Relaxed structures from a DFT study of Si(OEt)4 adsorbed on bare β-Ga2O3(010)

They can include metastable forms and reference structures, such as a clean host or a free molecule. Learned potentials proposed many of the starting structures, and made any amorphous part.

A slab (C8Ga48H20O76Si), relaxed in r2SCAN+rVV10 with the first 40 atoms held:
153
Lattice="11.595 0 0 -2.9132 11.8541 0 0 0 32" pbc="T T F"
O 1.456 0.069 5.014
O 7.253 0.069 5.014
O 1.499 3.641 5.036
O 7.296 3.641 5.036
O 4.134 3.983 5
O 9.931 3.983 5
O -1.263 7.878 5.001
O 4.535 7.878 5.001
O 1.372 8.219 5.035
O 7.17 8.219 5.035
O 1.415 11.791 5.014
O 7.213 11.791 5.014
Ga 1.415 1.8 5.404
Ga 7.213 1.8 5.404
Ga -0.049 4.481 5.366
Ga 5.748 4.481 5.366
Ga 2.92 7.38 5.366
Ga 8.718 7.38 5.366
Ga 1.456 10.06 5.404
Ga 7.253 10.06 5.404
Ga 4.34 0.983 6.488
Ga 10.137 0.983 6.488
Ga 3.006 4.064 6.47
Ga 8.803 4.064 6.47
Ga -0.135 7.796 6.471
Ga 5.663 7.796 6.471
Ga -1.469 10.877 6.488
Ga 4.329 10.877 6.488
O 0.099 5.854 6.574
O 5.896 5.854 6.574
O 2.772 6.006 6.574
O 8.57 6.006 6.574
O 0.068 2.008 6.723
O 5.866 2.008 6.723
O 2.818 2.07 6.684
O 8.616 2.07 6.684
O 0.053 9.79 6.684
O 5.85 9.79 6.684
O 2.803 9.852 6.723
O 8.6 9.852 6.723
O -1.315 7.779 8.044
O 1.481 0 8.088
O 4.291 0.023 8.113
O 7.286 0.01 8.077
O 10.085 0.044 8.129
O 1.58 3.879 8.127
O 7.364 3.875 8.146
O 4.189 4.084 8.08
O 9.982 4.054 8.069
O 4.508 7.779 8.067
O 1.32 7.975 8.097
O 7.125 7.972 8.127
Ga 1.338 1.908 8.212
Ga 7.121 1.912 8.216
Ga 0.016 4.895 8.179
Ga 5.812 4.927 8.209
Ga 2.877 6.945 8.182
Ga 8.671 6.92 8.202
Ga 1.535 9.963 8.244
Ga 7.33 9.973 8.242
Ga -0.11 7.829 9.516
O 2.787 2.072 9.643
Ga 8.82 4.008 9.584
Ga 3.035 4.054 9.597
Ga 5.715 7.835 9.554
O 0.102 9.796 9.613
O 5.919 9.82 9.644
Ga -1.453 10.797 9.587
Ga 4.353 10.81 9.558
Ga 4.307 0.975 9.677
Ga 10.13 1.024 9.677
O 0.144 1.927 9.723
O 5.891 1.909 9.681
O 8.545 2.05 9.708
O 0.055 5.91 9.68
O 5.847 5.903 9.749
O 8.632 5.899 9.715
O 2.859 5.955 9.703
O 2.73 9.991 9.73
O 8.493 10.028 9.732
O -1.378 7.887 10.988
O 1.364 8.022 11.05
Ga 1.451 1.851 11.14
O 10.101 3.864 11.122
O 4.452 8.011 11.052
O 7.173 8.003 11.093
O -1.368 11.794 11.125
O 4.519 11.787 11.145
Ga 7.023 1.846 11.188
O 7.348 3.813 11.23
O 1.544 3.884 11.153
O 4.231 3.972 11.202
O 4.303 0.05 11.29
Ga 0.006 4.965 11.28
Ga 8.688 6.92 11.299
Ga 2.914 7.008 11.252
O 10.146 0.23 11.38
Ga 5.811 4.938 11.371
Ga 1.555 9.985 11.352
Ga 7.439 10.008 11.369
Ga -0.066 7.763 12.322
Ga 5.779 7.755 12.379
Ga 4.347 10.44 12.379
O 2.813 1.988 12.512
Ga 8.783 4.152 12.495
Ga 2.876 4.299 12.487
Ga 10.345 1.591 12.599
Ga -1.425 10.666 12.593
O 0.001 6.029 12.745
O 0.065 9.573 12.662
O 5.896 9.604 12.748
O 8.612 9.847 12.736
Ga 4.489 1.195 12.779
O 6.13 1.829 12.773
O 8.69 5.9 12.782
O 5.822 6.033 12.815
O 2.9 6.07 12.758
O 2.734 9.976 12.814
O 0.496 1.883 12.941
O 8.999 2.516 13.28
Si 1.96 1.822 14.04
O -1.066 11.824 14.035
O 2.23 3.624 14.125
H 1.194 5.368 14.464
O 3.732 1.478 14.563
H -1.617 9.2 14.806
H 0.412 10.695 14.956
H 6.303 2.334 15.084
C 1.665 4.593 15.066
H 11.27 0.556 15.219
C -0.58 11.082 15.198
H 5.153 3.655 15.299
H 3.521 5.634 15.349
O 1.249 1.864 15.546
H 10.817 2.249 15.496
H 0.91 4.061 15.639
C -1.521 9.962 15.581
C 5.503 2.712 15.721
C -0.08 1.456 15.804
C 4.37 1.716 15.829
H -2.523 10.333 15.798
C 2.744 5.159 15.952
H -0.502 11.797 16.013
H 4.731 0.754 16.211
H 3.587 2.071 16.503
H -1.128 9.476 16.477
H 3.193 4.39 16.584
H 2.31 5.922 16.602
H 5.905 2.912 16.717
C -0.245 1.17 17.28
H 10.321 0.88 17.499
H 0.416 0.359 17.593
H -0.001 2.056 17.867

A slab (C8Ga48H20O76Si), relaxed in r2SCAN+rVV10 with the first 40 atoms held:
153
Lattice="11.595 0 0 -2.9132 11.8541 0 0 0 32" pbc="T T F"
O 1.456 0.069 5.014
O 7.253 0.069 5.014
O 1.499 3.641 5.036
O 7.296 3.641 5.036
O 4.134 3.983 5
O 9.931 3.983 5
O -1.263 7.878 5.001
O 4.535 7.878 5.001
O 1.372 8.219 5.035
O 7.17 8.219 5.035
O 1.415 11.791 5.014
O 7.213 11.791 5.014
Ga 1.415 1.8 5.404
Ga 7.213 1.8 5.404
Ga -0.049 4.481 5.366
Ga 5.748 4.481 5.366
Ga 2.92 7.38 5.366
Ga 8.718 7.38 5.366
Ga 1.456 10.06 5.404
Ga 7.253 10.06 5.404
Ga 4.34 0.983 6.488
Ga 10.137 0.983 6.488
Ga 3.006 4.064 6.47
Ga 8.803 4.064 6.47
Ga -0.135 7.796 6.471
Ga 5.663 7.796 6.471
Ga -1.469 10.877 6.488
Ga 4.329 10.877 6.488
O 0.099 5.854 6.574
O 5.896 5.854 6.574
O 2.772 6.006 6.574
O 8.57 6.006 6.574
O 0.068 2.008 6.723
O 5.866 2.008 6.723
O 2.818 2.07 6.684
O 8.616 2.07 6.684
O 0.053 9.79 6.684
O 5.85 9.79 6.684
O 2.803 9.852 6.723
O 8.6 9.852 6.723
O -1.318 7.78 8.042
O 1.48 -0.001 8.087
O 4.289 0.025 8.117
O 7.283 0.013 8.076
O 10.087 0.042 8.128
O 1.582 3.878 8.126
O 7.36 3.873 8.149
O 4.193 4.086 8.079
O 9.982 4.053 8.066
O 4.508 7.776 8.064
O 1.318 7.976 8.092
O 7.128 7.974 8.134
Ga 1.337 1.907 8.211
Ga 7.116 1.912 8.224
Ga 0.016 4.893 8.176
Ga 5.813 4.934 8.212
Ga 2.876 6.947 8.178
Ga 8.671 6.918 8.203
Ga 1.533 9.966 8.239
Ga 7.331 9.974 8.252
Ga -0.11 7.828 9.512
O 2.787 2.074 9.643
Ga 8.821 3.998 9.579
Ga 3.038 4.056 9.592
Ga 5.711 7.845 9.551
O 0.102 9.795 9.609
O 5.91 9.817 9.633
Ga -1.452 10.799 9.587
Ga 4.353 10.817 9.559
Ga 4.303 0.972 9.687
Ga 10.126 1.022 9.676
O 0.141 1.927 9.72
O 5.889 1.901 9.695
O 8.543 2.047 9.708
O 0.051 5.909 9.675
O 8.627 5.89 9.712
O 2.861 5.957 9.697
O 2.73 9.993 9.725
O 5.853 5.913 9.752
O 8.493 10.034 9.75
O -1.387 7.881 10.981
O 1.361 8.011 11.034
Ga 1.449 1.86 11.137
O 1.54 3.887 11.148
O 10.097 3.865 11.114
O 4.458 8.014 11.053
O 7.193 8.019 11.114
O -1.355 11.806 11.118
Ga 7.003 1.844 11.219
O 7.335 3.803 11.238
O 4.229 3.982 11.194
Ga 2.917 7.01 11.245
O 4.512 11.79 11.155
O 4.299 0.043 11.304
Ga 0.002 4.963 11.272
Ga 8.688 6.903 11.296
Ga 1.558 9.974 11.338
O 10.147 0.218 11.376
Ga 5.809 4.943 11.372
Ga 7.473 10.015 11.409
Ga -0.071 7.752 12.309
Ga 5.788 7.758 12.38
Ga 4.354 10.428 12.374
O 2.818 2.021 12.512
Ga 8.78 4.138 12.488
Ga 2.872 4.297 12.482
Ga 10.353 1.572 12.599
O 0.063 9.56 12.629
Ga -1.389 10.695 12.597
O -0.012 6.022 12.741
O 2.885 6.069 12.748
Ga 4.465 1.178 12.802
O 6.101 1.829 12.804
O 8.681 5.885 12.78
O 5.814 6.037 12.816
O 5.909 9.608 12.754
O 2.746 9.933 12.791
O 8.633 9.918 12.801
O 0.504 1.878 12.926
O 8.988 2.49 13.251
Si 1.975 1.848 14.049
O -0.909 11.851 14.01
O 2.245 3.642 14.146
H 1.056 5.291 14.478
O 3.748 1.515 14.619
H 1.014 9.96 14.63
C 1.67 4.621 15.078
H 3.432 5.852 15.095
H 11.279 0.451 15.207
H 4.582 3.327 15.207
H -1.483 10.259 15.18
C -0.75 11.069 15.249
H 10.737 2.146 15.264
H 5.585 1.897 15.424
O 1.174 1.866 15.508
C 4.568 2.281 15.526
C 0.638 10.514 15.487
C -0.156 1.423 15.703
H 1.35 11.298 15.734
H 1.045 4.051 15.76
C 2.753 5.38 15.806
H -1.044 11.725 16.064
H 0.576 9.832 16.34
H 2.283 6.172 16.394
H 3.315 4.744 16.489
C 4.068 2.15 16.947
H 3.038 2.494 17.035
C 11.164 1.295 17.186
H 4.11 1.113 17.283
H 10.133 0.981 17.353
H 0.234 0.561 17.645
H 4.696 2.75 17.609
H -0.277 2.255 17.682

A slab (C8Ga48H20O76Si), relaxed in r2SCAN+rVV10 with the first 40 atoms held:
153
Lattice="11.595 0 0 -2.9132 11.8541 0 0 0 32" pbc="T T F"
O 1.456 0.069 5.014
O 7.253 0.069 5.014
O 1.499 3.641 5.036
O 7.296 3.641 5.036
O 4.134 3.983 5
O 9.931 3.983 5
O -1.263 7.878 5.001
O 4.535 7.878 5.001
O 1.372 8.219 5.035
O 7.17 8.219 5.035
O 1.415 11.791 5.014
O 7.213 11.791 5.014
Ga 1.415 1.8 5.404
Ga 7.213 1.8 5.404
Ga -0.049 4.481 5.366
Ga 5.748 4.481 5.366
Ga 2.92 7.38 5.366
Ga 8.718 7.38 5.366
Ga 1.456 10.06 5.404
Ga 7.253 10.06 5.404
Ga 4.34 0.983 6.488
Ga 10.137 0.983 6.488
Ga 3.006 4.064 6.47
Ga 8.803 4.064 6.47
Ga -0.135 7.796 6.471
Ga 5.663 7.796 6.471
Ga -1.469 10.877 6.488
Ga 4.329 10.877 6.488
O 0.099 5.854 6.574
O 5.896 5.854 6.574
O 2.772 6.006 6.574
O 8.57 6.006 6.574
O 0.068 2.008 6.723
O 5.866 2.008 6.723
O 2.818 2.07 6.684
O 8.616 2.07 6.684
O 0.053 9.79 6.684
O 5.85 9.79 6.684
O 2.803 9.852 6.723
O 8.6 9.852 6.723
O 9.989 4.062 8.045
O -1.317 7.792 8.049
O 4.294 0.013 8.095
O 7.293 0.006 8.078
O 10.09 0.003 8.095
O 1.568 3.877 8.114
O 7.357 3.875 8.117
O 4.184 4.074 8.055
O 4.487 7.799 8.073
O 1.31 7.987 8.123
O 7.109 7.989 8.14
O -1.432 11.821 8.134
Ga 1.333 1.884 8.243
Ga 7.123 1.909 8.24
Ga 0.012 4.91 8.187
Ga 5.804 4.919 8.188
Ga 2.866 6.947 8.197
Ga 8.66 6.945 8.186
Ga 1.536 9.961 8.248
Ga 7.353 9.952 8.236
Ga 2.988 4.041 9.539
Ga 8.807 4.011 9.53
Ga -0.128 7.828 9.534
Ga 4.311 1.028 9.61
Ga 10.131 1.019 9.605
Ga 5.654 7.832 9.582
Ga 4.335 10.852 9.581
O 0.139 1.889 9.725
O 5.933 1.87 9.727
O 8.573 2.05 9.662
O 2.753 2.054 9.665
O 0.055 5.925 9.69
O 5.846 5.934 9.694
O 8.614 5.912 9.678
O 2.864 5.959 9.722
O 0.105 9.805 9.676
O 5.899 9.811 9.661
O 2.727 9.996 9.745
Ga -1.448 10.845 9.703
O 8.515 9.998 9.767
O 4.257 3.923 11.034
O -1.394 7.884 11.021
O 7.305 3.845 11.093
O 1.524 3.898 11.083
O 10.054 3.957 11.05
O 1.382 7.995 11.121
O 7.194 8 11.133
O 4.195 0.082 11.22
O 10.085 0.084 11.24
O 4.466 7.941 11.161
Ga 7.286 9.998 11.245
O 4.45 11.812 11.181
Ga 1.315 1.908 11.313
Ga 7.089 1.877 11.316
Ga 5.781 4.931 11.271
Ga -0.003 4.966 11.304
Ga 2.919 6.932 11.337
Ga 8.692 6.872 11.27
Ga 1.503 9.988 11.328
O -1.446 11.807 11.304
Ga 2.936 4.149 12.361
Ga 8.712 4.122 12.361
Ga -0.07 7.763 12.351
Ga 4.274 10.435 12.375
Ga 4.359 1.393 12.496
Ga 10.183 1.465 12.455
Ga 5.879 7.71 12.488
O 5.881 9.693 12.623
O 2.836 2.321 12.731
O 5.754 5.933 12.747
O -0.003 9.594 12.661
O 5.984 1.924 12.806
O 0.161 2.12 12.753
O 8.625 2.304 12.773
O 8.636 5.849 12.77
O 2.856 5.866 12.805
O -0.031 6.027 12.771
O 2.668 9.959 12.802
Ga -1.399 10.775 12.841
O 8.518 9.825 12.898
H 6.745 11.715 13.74
H 0.975 11.756 13.912
H -1.734 7.178 14.21
O 7.031 7.983 14.154
Si 8.013 9.329 14.389
O -1.622 11.536 14.444
H 7.699 0.852 14.805
H 2.035 1.558 14.803
H 4.596 6.915 14.765
C 6.672 11.662 14.847
H 6.94 6.1 14.944
H 0.26 8.639 14.945
H 4.643 10.928 14.875
C 3.638 0.124 14.971
C 2.181 0.526 15.132
C -1.625 7.611 15.213
C 5.214 11.794 15.229
H 10.194 0.612 15.272
C 6.687 7.106 15.274
O 9.22 8.827 15.333
O 7.2 10.424 15.258
H 4.324 0.884 15.356
H 0.952 11.022 15.447
H 0.396 6.943 15.453
C 5.221 7.249 15.599
C -0.179 7.862 15.578
H 9.536 6.87 15.892
H 4.978 8.281 15.859
H 7.314 7.396 16.118
H 1.927 0.468 16.198
H 5.105 11.815 16.315
H 4.974 6.616 16.453
H -0.1 8.197 16.613

The free adsorbate (C8H20O4Si), relaxed in r2SCAN+rVV10:
33
C8H20O4Si
Si -0.102 -0.023 -0.708
C 3.457 0.409 0.987
C 1.959 0.603 0.953
O 1.462 0.133 -0.298
H 3.932 0.959 0.174
H 3.706 -0.647 0.879
H 3.864 0.767 1.934
H 1.71 1.665 1.072
H 1.473 0.058 1.768
C -0.39 -3.424 -0.831
C 0.393 -2.47 -1.71
O -0.25 -1.201 -1.807
H 0.093 -4.403 -0.812
H -0.448 -3.05 0.192
H -1.405 -3.548 -1.214
H 1.411 -2.34 -1.329
H 0.464 -2.858 -2.728
C 0.383 3.41 -1.263
C -0.782 2.553 -0.817
O -0.743 1.275 -1.447
H 0.367 3.533 -2.346
H 0.331 4.397 -0.799
H 1.332 2.945 -0.988
H -0.786 2.441 0.276
H -1.73 3.019 -1.098
C -2.707 -0.606 2.218
C -2.299 -0.451 0.773
O -0.881 -0.311 0.702
H -2.402 0.267 2.797
H -3.789 -0.716 2.299
H -2.236 -1.488 2.655
H -2.609 -1.324 0.188
H -2.778 0.43 0.328
